Relaxed structures: Ni8AgAu

In Ni8AgAu, every Ni atom was replaced by Zn or Pt. Each began in the structure of Ni8AgAu, and the atoms and the lattice relaxed within its symmetry.

Zn8AgAu (P2/m), relaxed in PBEsol (our DFT code):
{"group": "P2/m", "cell": {"a": 4.832, "b": 2.826, "c": 10.947, "beta": 98.87}, "sites": [["Ag", "1e", 0.5, 0.5, 0], ["Au", "1a", 0, 0, 0], ["Zn", "2m", 0.1967, 0, 0.5986], ["Zn", "2m", 0.4057, 0, 0.2057], ["Zn", "2n", 0.0934, 0.5, 0.7956], ["Zn", "2n", 0.3028, 0.5, 0.4017]]}

Zn8AgAu (P2/m), relaxed in BEEF-vdW (VASP):
{"group": "P2/m", "cell": {"a": 4.894, "b": 3.043, "c": 11.219, "beta": 99.6}, "sites": [["Ag", "1e", 0.5, 0.5, 0], ["Au", "1a", 0, 0, 0], ["Zn", "2m", 0.1906, 0, 0.5999], ["Zn", "2m", 0.415, 0, 0.2052], ["Zn", "2n", 0.0808, 0.5, 0.7969], ["Zn", "2n", 0.3084, 0.5, 0.4009]]}

Zn8AgAu (P2/m), relaxed in HSE06 (our DFT code):
{"group": "P2/m", "cell": {"a": 4.922, "b": 2.909, "c": 11.157, "beta": 100.53}, "sites": [["Ag", "1e", 0.5, 0.5, 0], ["Au", "1a", 0, 0, 0], ["Zn", "2m", 0.1919, 0, 0.5994], ["Zn", "2m", 0.4113, 0, 0.205], ["Zn", "2n", 0.0854, 0.5, 0.7972], ["Zn", "2n", 0.3061, 0.5, 0.4015]]}

Pt8AgAu (P2/m), relaxed in BEEF-vdW (VASP):
{"group": "P2/m", "cell": {"a": 4.899, "b": 2.822, "c": 11.938, "beta": 97.83}, "sites": [["Ag", "1e", 0.5, 0.5, 0], ["Au", "1a", 0, 0, 0], ["Pt", "2m", 0.1997, 0, 0.5987], ["Pt", "2m", 0.4009, 0, 0.2054], ["Pt", "2n", 0.0993, 0.5, 0.7953], ["Pt", "2n", 0.3, 0.5, 0.4028]]}

Zn8AgAu (P2/m), held on the lattice of Ni8AgAu, relaxed in r2SCAN (our DFT code):
{"group": "P2/m", "cell": {"a": 4.508, "b": 2.597, "c": 10.466, "beta": 98.29}, "sites": [["Ag", "1e", 0.5, 0.5, 0], ["Au", "1a", 0, 0, 0], ["Zn", "2m", 0.1989, 0, 0.5969], ["Zn", "2m", 0.4034, 0, 0.2095], ["Zn", "2n", 0.098, 0.5, 0.7907], ["Zn", "2n", 0.3007, 0.5, 0.4029]]}

Zn8AgAu (P2/m), held on the lattice of Ni8AgAu, relaxed in PBEsol (our DFT code):
{"group": "P2/m", "cell": {"a": 4.477, "b": 2.587, "c": 10.369, "beta": 98.33}, "sites": [["Ag", "1e", 0.5, 0.5, 0], ["Au", "1a", 0, 0, 0], ["Zn", "2m", 0.1985, 0, 0.5969], ["Zn", "2m", 0.4044, 0, 0.2093], ["Zn", "2n", 0.0972, 0.5, 0.7906], ["Zn", "2n", 0.3012, 0.5, 0.4029]]}

Zn8AgAu (P2/m), held on the lattice of Ni8AgAu, relaxed in BEEF-vdW (VASP):
{"group": "P2/m", "cell": {"a": 4.585, "b": 2.647, "c": 10.612, "beta": 98.29}, "sites": [["Ag", "1e", 0.5, 0.5, 0], ["Au", "1a", 0, 0, 0], ["Zn", "2m", 0.1997, 0, 0.597], ["Zn", "2m", 0.4018, 0, 0.2088], ["Zn", "2n", 0.0999, 0.5, 0.7914], ["Zn", "2n", 0.2998, 0.5, 0.4027]]}

Zn8AgAu (P2/m), held on the lattice of Ni8AgAu, relaxed in HSE06 (our DFT code):
{"group": "P2/m", "cell": {"a": 4.65, "b": 2.618, "c": 10.725, "beta": 99.28}, "sites": [["Ag", "1e", 0.5, 0.5, 0], ["Au", "1a", 0, 0, 0], ["Zn", "2m", 0.2026, 0, 0.5977], ["Zn", "2m", 0.3957, 0, 0.2079], ["Zn", "2n", 0.1057, 0.5, 0.793], ["Zn", "2n", 0.2959, 0.5, 0.4024]]}
